Relaxed structures: Pm-3m BaSnO3(100) on F-43m CdS(100)

2 cells of BaSnO3(100) on 2 of CdS(100), with [01-1] along [001]; the film is strained by +0.5% and +0.5% in the plane and −0.1% along its normal. The learned potential PET-MAD placed the film on the substrate, for up to three pairs of terminations. DFT then relaxed up to 6 Å on each side of the interface, with the rest of the substrate held and the rest of the film rigid, and the same atoms of each slab alone.

The interface (10 Ba, 16 Cd, 30 O, 16 S and 10 Sn atoms), relaxed in r2SCAN+rVV10:
82
Lattice="4.1451 4.1451 0 -4.1451 4.1451 0 0 0 56" pbc="T T F"
Cd 0.002 8.282 7.152
S -1.817 4.143 7.353
S 1.823 4.144 7.356
Cd -2.072 2.071 8.846
Cd -2.072 6.214 8.843
S 0.001 2.061 10.328
S 0 6.23 10.328
Cd 0 0 11.778
Cd 0 4.145 11.778
S -2.072 4.145 13.243
S 2.072 4.145 13.243
Cd -2.072 2.072 14.709
Cd 2.073 2.073 14.709
S 0 2.072 16.174
S 0 6.218 16.174
Cd 0 0 17.64
Cd 0 4.145 17.64
S -2.072 4.145 19.105
S 2.072 4.145 19.105
Cd -2.072 2.072 20.571
Cd 2.072 2.072 20.571
S 0 2.072 22.037
S 0 6.218 22.037
Cd 0 0 23.502
Cd 0 4.145 23.502
S -2.079 4.154 24.906
S 2.082 4.12 25.008
Cd -2.006 2.136 26.381
Cd -2.025 6.098 26.47
S 0.033 2.342 27.841
S 0.061 6.172 27.845
Cd 1.67 4.245 29.02
O 3.634 4.242 30.262
Sn -0.263 2.155 30.357
O 1.82 2.21 30.405
Sn -0.262 6.327 30.36
O 1.819 6.277 30.428
O -0.144 4.241 30.525
O -0.229 2.08 32.414
Ba -2.304 4.242 32.383
O -0.243 6.402 32.416
Ba 1.827 4.241 32.483
O -0.258 4.242 34.434
Sn -0.24 2.161 34.468
O 1.832 2.172 34.479
O 3.913 4.242 34.515
Sn -0.241 6.322 34.469
O 1.832 6.312 34.472
O -0.24 2.169 36.521
Ba -2.313 4.242 36.521
Ba 1.832 4.242 36.521
O -0.24 6.314 36.521
Sn -0.24 2.169 38.581
O 1.832 2.169 38.581
O -0.24 4.242 38.581
O 3.905 4.242 38.581
Sn -0.24 6.314 38.581
O 1.832 6.314 38.581
O -0.24 2.169 40.64
Ba -2.313 4.242 40.64
Ba 1.832 4.242 40.64
O -0.24 6.314 40.64
Sn -0.24 2.169 42.699
O 1.832 2.169 42.699
O -0.24 4.242 42.699
O 3.905 4.242 42.699
Sn -0.24 6.314 42.699
O 1.832 6.314 42.699
Ba -2.315 4.239 44.726
Ba 1.83 4.239 44.726
O -0.241 2.17 44.756
O -0.241 6.315 44.756
Sn -0.24 2.168 46.821
O 1.832 2.167 46.799
O -0.24 4.24 46.798
O 3.905 4.24 46.798
Sn -0.24 6.313 46.821
O 1.832 6.312 46.799
Ba -2.313 4.239 48.724
Ba 1.832 4.239 48.724
O -0.244 2.167 48.855
O -0.244 6.312 48.855

The strained slab of Pm-3m BaSnO3(100) alone (10 Ba, 30 O and 10 Sn atoms), relaxed in r2SCAN+rVV10:
50
Lattice="4.1451 4.1451 0 -4.1451 4.1451 0 0 0 32" pbc="T T F"
Sn -0.238 2.176 6.784
O 1.835 2.176 6.775
O -0.238 4.248 6.775
O 3.907 4.248 6.775
Sn -0.238 6.321 6.784
O 1.835 6.321 6.775
O -0.238 2.176 8.798
Ba -2.311 4.248 8.754
Ba 1.835 4.248 8.754
O -0.238 6.321 8.798
O 1.835 2.176 10.848
O -0.237 4.249 10.848
O 3.908 4.249 10.848
O 1.835 6.322 10.848
Sn -0.238 2.176 10.855
Sn -0.238 6.322 10.855
O -0.238 2.177 12.903
Ba -2.31 4.25 12.903
Ba 1.835 4.25 12.903
O -0.238 6.322 12.903
Sn -0.238 2.177 14.962
O 1.835 2.177 14.962
O -0.238 4.25 14.962
O 3.907 4.25 14.962
Sn -0.238 6.322 14.962
O 1.835 6.322 14.962
O -0.238 2.177 17.022
Ba -2.31 4.25 17.022
Ba 1.835 4.25 17.022
O -0.238 6.322 17.022
Sn -0.238 2.177 19.081
O 1.835 2.177 19.081
O -0.238 4.25 19.081
O 3.907 4.25 19.081
Sn -0.238 6.322 19.081
O 1.835 6.322 19.081
O -0.238 2.178 21.138
Ba -2.313 4.247 21.107
Ba 1.832 4.247 21.107
O -0.238 6.323 21.138
Sn -0.238 2.175 23.203
O 1.834 2.175 23.18
O -0.238 4.248 23.18
O 3.908 4.248 23.18
Sn -0.238 6.321 23.203
O 1.834 6.32 23.18
Ba -2.31 4.247 25.105
Ba 1.835 4.247 25.105
O -0.242 2.175 25.237
O -0.241 6.32 25.237

The interface (10 Ba, 16 Cd, 30 O, 16 S and 10 Sn atoms), relaxed in r2SCAN+rVV10:
82
Lattice="4.1451 4.1451 0 -4.1451 4.1451 0 0 0 56" pbc="T T F"
Cd 0.002 8.282 6.948
S -1.817 4.143 7.149
S 1.823 4.144 7.152
Cd -2.072 2.071 8.642
Cd -2.072 6.214 8.639
S 0.001 2.061 10.125
S 0 6.23 10.124
Cd 0 0 11.575
Cd 0 4.145 11.575
S -2.072 4.145 13.04
S 2.072 4.145 13.04
Cd -2.072 2.072 14.505
Cd 2.073 2.073 14.505
S 0 2.072 15.971
S 0 6.218 15.971
Cd 0 0 17.436
Cd 0 4.145 17.436
S -2.072 4.145 18.902
S 2.072 4.145 18.902
Cd -2.072 2.072 20.367
Cd 2.072 2.072 20.367
S 0 2.072 21.833
S 0 6.218 21.833
Cd 0 0 23.298
Cd 0 4.145 23.298
S -2.063 4.145 24.751
S 2.063 4.145 24.75
Cd 2.069 2.073 26.212
Cd 2.071 6.217 26.212
S -0.002 1.831 27.715
S -0.002 6.463 27.71
Cd -0.011 4.148 28.342
O -0.02 4.155 30.538
O 4.114 4.137 30.639
Ba 2.059 2.082 30.669
Ba 2.049 6.224 30.669
O -0.021 2.096 32.638
O -2.075 4.148 32.623
Sn -0.022 4.149 32.641
Sn 4.122 4.149 32.618
O 2.029 4.15 32.631
O -0.023 6.202 32.649
Ba 2.05 2.076 34.703
O -0.025 4.145 34.702
O 4.124 4.152 34.676
Ba 2.05 6.221 34.703
O -0.023 2.076 36.74
O -2.095 4.149 36.74
Sn -0.023 4.149 36.74
O 2.05 4.149 36.74
Sn 4.122 4.149 36.74
O -0.023 6.221 36.74
Ba 2.05 2.076 38.8
O -0.023 4.149 38.8
O 4.122 4.149 38.8
Ba 2.05 6.221 38.8
O -0.023 2.076 40.859
O -2.095 4.149 40.859
Sn -0.023 4.149 40.859
O 2.05 4.149 40.859
Sn 4.122 4.149 40.859
O -0.023 6.221 40.859
Ba 2.05 2.076 42.919
O -0.023 4.149 42.919
O 4.122 4.149 42.919
Ba 2.05 6.221 42.919
O -0.021 2.076 44.972
O -2.095 4.147 44.973
Sn -0.022 4.148 44.967
O 2.05 4.147 44.973
Sn 4.123 4.148 44.967
O -0.021 6.221 44.972
O -0.023 4.147 47.022
O 4.122 4.147 47.022
Ba 2.048 2.073 47.076
Ba 2.048 6.218 47.076
Sn -0.025 4.146 49.043
Sn 4.12 4.146 49.043
O -0.02 2.074 49.055
O -2.097 4.146 49.054
O 2.048 4.146 49.054
O -0.02 6.219 49.055

The strained slab of Pm-3m BaSnO3(100) alone (10 Ba, 30 O and 10 Sn atoms), relaxed in r2SCAN+rVV10:
50
Lattice="4.1451 4.1451 0 -4.1451 4.1451 0 0 0 32" pbc="T T F"
O -0.024 4.149 6.767
O 4.121 4.149 6.767
Ba 2.049 2.075 6.907
Ba 2.049 6.22 6.907
O -0.023 2.076 8.827
O -2.096 4.148 8.827
Sn -0.023 4.148 8.796
O 2.049 4.148 8.827
Sn 4.122 4.148 8.796
O -0.023 6.221 8.827
Ba 2.049 2.076 10.891
O -0.023 4.149 10.868
O 4.122 4.149 10.868
Ba 2.049 6.221 10.891
O -0.023 2.077 12.921
O -2.095 4.149 12.921
Sn -0.023 4.149 12.921
O 2.05 4.149 12.921
Sn 4.122 4.149 12.921
O -0.023 6.222 12.921
Ba 2.05 2.077 14.98
O -0.023 4.149 14.98
O 4.122 4.149 14.98
Ba 2.05 6.222 14.98
O -0.023 2.077 17.04
O -2.095 4.149 17.04
Sn -0.023 4.149 17.04
O 2.05 4.149 17.04
Sn 4.122 4.149 17.04
O -0.023 6.222 17.04
Ba 2.05 2.077 19.099
O -0.023 4.149 19.099
O 4.122 4.149 19.099
Ba 2.05 6.222 19.099
Sn -0.022 4.149 21.147
Sn 4.123 4.149 21.147
O -0.02 2.077 21.152
O -2.094 4.148 21.153
O 2.051 4.148 21.153
O -0.02 6.222 21.152
O -0.023 4.148 23.203
O 4.122 4.148 23.203
Ba 2.048 2.074 23.257
Ba 2.048 6.219 23.257
O -0.02 2.074 25.235
O -2.097 4.146 25.235
Sn -0.025 4.147 25.223
O 2.048 4.146 25.235
Sn 4.12 4.147 25.223
O -0.02 6.22 25.235

The interface (10 Ba, 16 Cd, 30 O, 16 S and 10 Sn atoms), relaxed in r2SCAN+rVV10:
82
Lattice="4.1451 4.1451 0 -4.1451 4.1451 0 0 0 57.6" pbc="T T F"
S 1.972 4.136 6.87
Cd 2.097 2.537 8.628
Cd 2.101 5.748 8.616
S 0.008 2.068 10.031
S 0.016 6.221 10.028
Cd -4.126 4.144 11.505
Cd -0.021 4.146 11.499
S -2.072 4.145 12.958
S 2.072 4.145 12.958
Cd -2.072 2.072 14.423
Cd 2.073 2.073 14.423
S 0 2.072 15.889
S 0 6.218 15.889
Cd 0 0 17.354
Cd 0 4.145 17.354
S -2.072 4.145 18.82
S 2.072 4.145 18.82
Cd -2.072 2.072 20.285
Cd 2.072 2.072 20.285
S 0 2.072 21.751
S 0 6.218 21.751
Cd 0 0 23.216
Cd 0 4.145 23.216
S -2.072 4.145 24.682
S 2.072 4.145 24.682
Cd -2.062 6.225 26.11
Cd 2.066 6.181 26.197
S -0.033 6.551 27.54
S 0.077 1.962 27.707
Cd -0.416 4.341 28.305
S -2.124 3.354 29.859
Cd -0.189 1.658 30.343
O 1.496 2.006 31.894
O 3.687 4.184 31.921
Sn -2.385 3.969 32.171
Sn 1.676 4.029 32.323
O -0.341 4.058 32.503
O 1.673 6.056 32.567
O -2.566 4.16 34.219
Ba -0.36 1.927 34.275
O 1.865 3.815 34.314
Ba -0.354 6.07 34.297
Sn -2.44 4.009 36.318
O -0.36 4.001 36.266
Sn 1.727 3.983 36.343
O 1.71 6.071 36.259
O 1.714 1.918 36.412
O 3.794 4 36.394
Ba -0.355 1.922 38.382
O -2.428 3.994 38.382
O 1.717 3.994 38.382
Ba -0.355 6.067 38.382
O 1.717 1.922 40.442
Sn -2.428 3.994 40.442
O -0.355 3.994 40.442
Sn 1.717 3.994 40.442
O 3.79 3.994 40.442
O 1.717 6.067 40.442
Ba -0.355 1.922 42.501
O -2.428 3.994 42.501
O 1.717 3.994 42.501
Ba -0.355 6.067 42.501
O 1.717 1.922 44.56
Sn -2.428 3.994 44.56
O -0.355 3.994 44.56
Sn 1.717 3.994 44.56
O 3.79 3.994 44.56
O 1.717 6.067 44.56
Ba -0.358 1.919 46.587
O -2.428 3.995 46.617
O 1.717 3.995 46.617
Ba -0.358 6.064 46.587
O 1.718 1.92 48.66
Sn -2.428 3.993 48.682
O -0.356 3.992 48.66
Sn 1.717 3.993 48.682
O 3.789 3.992 48.66
O 1.718 6.065 48.66
Ba -0.355 1.919 50.585
Ba -0.355 6.064 50.585
O -2.432 3.992 50.717
O 1.714 3.992 50.717
